Relaxed structures: Fm-3m SrS(100) on Ibam SiS2(010)

8 cells of SrS(100) on 5 of SiS2(010), with [010] along [10-2]; the film is strained by +3.5% and +2.5% in the plane and −0.9% along its normal. The learned potential PET-MAD placed the film on the substrate, for up to three pairs of terminations. DFT then relaxed up to 6 Å on each side of the interface, with the rest of the substrate held and the rest of the film rigid, and the same atoms of each slab alone.

The interface (128 S, 40 Si and 48 Sr atoms), relaxed in r2SCAN+rVV10:
216
Lattice="-11.0491 5.5796 0 -5.5245 -11.1591 0 0 0 48" pbc="T T F"
S -8.289 -9.513 6.618
S -11.052 -7.218 6.621
S -5.527 -7.218 6.621
S -13.813 -3.933 6.618
S -8.289 -3.933 6.618
S -2.764 -3.933 6.618
S -11.052 -1.639 6.621
S -5.527 -1.639 6.621
S -8.289 1.646 6.618
S -11.052 3.941 6.621
Si -9.671 -8.367 7.771
Si -6.908 -8.366 7.771
Si -4.146 -8.367 7.771
Si -12.433 -2.786 7.771
Si -9.671 -2.788 7.771
Si -6.908 -2.786 7.771
Si -4.146 -2.788 7.771
Si -1.384 -2.786 7.771
Si -9.671 2.792 7.771
Si -6.908 2.793 7.771
S -5.527 -9.528 8.908
S -8.29 -7.212 8.913
S -11.052 -3.949 8.908
S -5.527 -3.949 8.908
S -13.814 -1.632 8.913
S -8.29 -1.632 8.913
S -2.765 -1.632 8.913
S -11.051 1.631 8.908
S -5.527 1.631 8.908
S -8.29 3.947 8.913
S -11.049 -6.747 11.482
S -5.524 -6.747 11.482
S -13.811 -4.412 11.482
S -8.287 -4.412 11.482
S -2.762 -4.412 11.482
S -11.049 -1.167 11.482
S -5.524 -1.167 11.482
S -8.287 1.167 11.482
S -2.762 1.167 11.482
S -11.049 4.412 11.482
Si -15.193 -5.579 12.61
Si -12.43 -5.579 12.61
Si -9.668 -5.58 12.61
Si -6.906 -5.579 12.61
Si -4.143 -5.58 12.61
Si -12.43 0 12.61
Si -9.668 0 12.61
Si -6.906 0 12.61
Si -4.143 0 12.61
Si -1.381 0 12.61
S -5.525 -9.992 13.738
S -13.811 -6.747 13.738
S -8.287 -6.747 13.738
S -11.049 -4.412 13.738
S -5.525 -4.412 13.738
S -13.811 -1.167 13.738
S -8.287 -1.167 13.738
S -2.762 -1.167 13.738
S -11.049 1.167 13.738
S -5.524 1.167 13.738
S -8.287 -9.537 16.228
S -11.049 -7.202 16.228
S -5.525 -7.202 16.228
S -13.811 -3.957 16.228
S -8.287 -3.957 16.228
S -2.762 -3.957 16.228
S -11.049 -1.623 16.228
S -5.524 -1.622 16.228
S -8.287 1.623 16.228
S -11.049 3.957 16.228
Si -9.668 -8.369 17.357
Si -6.906 -8.369 17.357
Si -4.143 -8.369 17.357
Si -12.43 -2.79 17.357
Si -9.668 -2.79 17.357
Si -6.906 -2.79 17.357
Si -4.143 -2.79 17.357
Si -1.381 -2.79 17.357
Si -9.668 2.79 17.357
Si -6.906 2.79 17.357
S -5.524 -9.537 18.485
S -8.287 -7.202 18.485
S -11.049 -3.957 18.485
S -5.524 -3.957 18.485
S -13.811 -1.623 18.485
S -8.287 -1.623 18.485
S -2.762 -1.622 18.485
S -11.049 1.623 18.485
S -5.524 1.622 18.485
S -8.287 3.957 18.485
S -8.22 1.103 20.913
S -11.133 4.471 20.883
S -10.988 -6.867 20.973
S -13.76 -4.479 21.033
S -2.815 -4.302 20.978
S -5.527 -1.193 20.981
S -2.784 1.219 20.992
S -5.454 -6.704 21.078
S -8.38 -4.446 21.052
S -11.136 -1.102 21.084
Si -12.447 -5.792 22.099
Si -15.202 -5.67 22.055
Si -6.913 -5.558 22.137
Si -6.896 -0.037 22.133
Si -4.15 0.001 22.089
Si -1.411 0.027 22.106
Si -9.675 0.083 22.082
Si -9.677 -5.701 22.203
Si -4.157 -5.431 22.206
Si -12.431 0.225 22.154
S -8.377 4.132 23.046
S -10.957 1.451 23.083
S -5.481 -10.046 23.236
S -8.351 -1.142 23.244
S -8.207 -6.789 23.312
S -5.617 -4.297 23.27
S -2.779 -1.123 23.268
S -5.521 1.094 23.31
S -11.147 -4.777 23.453
S -13.763 -0.751 23.51
Sr -5.702 -9.8 26.526
S -8.487 -8.424 26.461
Sr -11.229 -6.962 26.52
S -4.367 -7.008 26.476
S -13.972 -5.553 26.476
Sr -7.083 -5.592 26.49
S -9.792 -4.172 26.498
Sr -2.938 -4.225 26.52
Sr -12.607 -2.801 26.535
S -5.684 -2.76 26.467
S -1.519 -1.454 26.486
Sr -8.457 -1.387 26.532
S -11.238 -0.055 26.481
Sr -4.322 -0.012 26.487
S -7.116 1.424 26.469
Sr -9.845 2.771 26.52
Sr -8.467 -8.388 29.431
S -11.224 -6.979 29.443
Sr -4.334 -6.994 29.44
Sr -13.991 -5.59 29.441
S -7.083 -5.595 29.437
Sr -9.834 -4.192 29.447
S -2.945 -4.208 29.443
Sr -5.701 -2.798 29.434
Sr -1.561 -1.415 29.441
Sr -11.226 -0.017 29.444
S -4.322 -0.013 29.436
Sr -7.08 1.388 29.436
S -9.845 2.775 29.447
S -5.707 -9.785 29.456
S -12.61 -2.803 29.452
S -8.459 -1.398 29.46
Sr -5.702 -9.778 32.429
S -8.465 -8.383 32.429
Sr -11.227 -6.988 32.429
S -4.321 -6.988 32.429
S -13.989 -5.593 32.429
Sr -7.084 -5.593 32.429
S -9.846 -4.198 32.429
Sr -2.94 -4.198 32.429
Sr -12.608 -2.803 32.429
S -5.702 -2.803 32.429
Sr -8.465 -1.408 32.429
S -1.559 -1.408 32.429
S -11.227 -0.014 32.429
Sr -4.321 -0.014 32.429
S -7.084 1.381 32.429
Sr -9.846 2.776 32.429
S -5.702 -9.778 35.415
Sr -8.465 -8.383 35.415
S -11.227 -6.988 35.415
Sr -4.321 -6.988 35.415
Sr -13.989 -5.593 35.415
S -7.084 -5.593 35.415
Sr -9.846 -4.198 35.415
S -2.94 -4.198 35.415
S -12.608 -2.803 35.415
Sr -5.702 -2.803 35.415
S -8.465 -1.408 35.415
Sr -1.559 -1.408 35.415
Sr -11.227 -0.014 35.415
S -4.321 -0.014 35.415
Sr -7.084 1.381 35.415
S -9.846 2.776 35.415
Sr -5.696 -9.775 38.408
S -8.464 -8.384 38.398
Sr -11.22 -6.985 38.408
S -4.321 -6.989 38.398
S -13.989 -5.594 38.398
Sr -7.077 -5.591 38.408
S -9.845 -4.199 38.398
Sr -2.933 -4.196 38.408
Sr -12.601 -2.801 38.408
S -5.702 -2.804 38.398
Sr -8.458 -1.406 38.408
S -1.559 -1.409 38.398
S -11.227 -0.014 38.398
Sr -4.315 -0.011 38.408
S -7.083 1.381 38.398
Sr -9.839 2.779 38.408
Sr -8.463 -8.386 41.317
Sr -4.319 -6.991 41.317
Sr -13.987 -5.596 41.317
Sr -9.844 -4.201 41.317
Sr -5.701 -2.806 41.317
Sr -1.557 -1.411 41.317
Sr -11.225 -0.016 41.317
Sr -7.082 1.379 41.317
S -5.701 -9.78 41.37
S -11.225 -6.991 41.37
S -7.082 -5.596 41.37
S -2.939 -4.201 41.37
S -12.607 -2.806 41.37
S -8.463 -1.411 41.37
S -4.32 -0.016 41.37
S -9.844 2.773 41.37

The strained slab of Fm-3m SrS(100) alone (48 S and 48 Sr atoms), relaxed in r2SCAN+rVV10:
96
Lattice="-11.0491 5.5796 0 -5.5245 -11.1591 0 0 0 28" pbc="T T F"
S -4.326 -6.987 6.55
S -9.851 -4.196 6.55
Sr -5.71 -9.778 6.604
S -8.47 -8.383 6.551
Sr -11.235 -6.992 6.606
S -13.994 -5.594 6.552
Sr -7.09 -5.592 6.605
Sr -2.945 -4.202 6.605
Sr -12.611 -2.803 6.604
S -5.708 -2.803 6.551
Sr -8.47 -1.411 6.604
S -1.564 -1.407 6.551
S -11.234 -0.014 6.552
Sr -4.324 -0.016 6.605
S -7.088 1.384 6.551
Sr -9.849 2.777 6.604
S -5.709 -9.776 9.527
Sr -8.472 -8.384 9.512
S -11.234 -6.986 9.528
Sr -4.327 -6.987 9.512
Sr -13.995 -5.591 9.512
S -7.092 -5.59 9.528
Sr -9.852 -4.199 9.511
S -2.948 -4.195 9.527
S -12.617 -2.802 9.527
Sr -5.709 -2.803 9.512
S -8.472 -1.405 9.525
Sr -1.564 -1.407 9.512
Sr -11.233 -0.012 9.512
S -4.327 -0.01 9.527
Sr -7.091 1.382 9.511
S -9.852 2.778 9.527
Sr -5.71 -9.775 12.509
S -8.472 -8.38 12.509
Sr -11.234 -6.985 12.509
S -4.329 -6.985 12.509
S -13.996 -5.59 12.509
Sr -7.091 -5.59 12.509
S -9.853 -4.195 12.509
Sr -2.947 -4.195 12.509
Sr -12.615 -2.8 12.509
S -5.71 -2.8 12.509
Sr -8.472 -1.405 12.509
S -1.566 -1.405 12.509
S -11.234 -0.01 12.509
Sr -4.329 -0.01 12.509
S -7.091 1.384 12.509
Sr -9.853 2.779 12.509
S -5.71 -9.775 15.495
Sr -8.472 -8.38 15.495
S -11.234 -6.985 15.495
Sr -4.329 -6.985 15.495
Sr -13.996 -5.59 15.495
S -7.091 -5.59 15.495
Sr -9.853 -4.195 15.495
S -2.947 -4.195 15.495
S -12.615 -2.8 15.495
Sr -5.71 -2.8 15.495
S -8.472 -1.405 15.495
Sr -1.566 -1.405 15.495
Sr -11.234 -0.01 15.495
S -4.329 -0.01 15.495
Sr -7.091 1.384 15.495
S -9.853 2.779 15.495
Sr -5.703 -9.772 18.489
S -8.471 -8.38 18.478
Sr -11.227 -6.982 18.489
S -4.328 -6.986 18.478
S -13.996 -5.591 18.478
Sr -7.084 -5.587 18.489
S -9.853 -4.196 18.478
Sr -2.941 -4.193 18.489
Sr -12.608 -2.798 18.489
S -5.709 -2.801 18.478
Sr -8.465 -1.403 18.489
S -1.566 -1.406 18.478
S -11.234 -0.011 18.478
Sr -4.322 -0.008 18.489
S -7.09 1.384 18.478
Sr -9.846 2.782 18.489
Sr -8.47 -8.382 21.398
Sr -4.327 -6.987 21.398
Sr -13.995 -5.593 21.398
Sr -9.851 -4.198 21.398
Sr -5.708 -2.803 21.398
Sr -1.564 -1.408 21.398
Sr -11.232 -0.013 21.398
Sr -7.089 1.382 21.398
S -5.708 -9.777 21.45
S -11.232 -6.987 21.45
S -7.089 -5.593 21.45
S -2.946 -4.198 21.45
S -12.614 -2.803 21.45
S -8.47 -1.408 21.45
S -4.327 -0.013 21.45
S -9.851 2.777 21.45
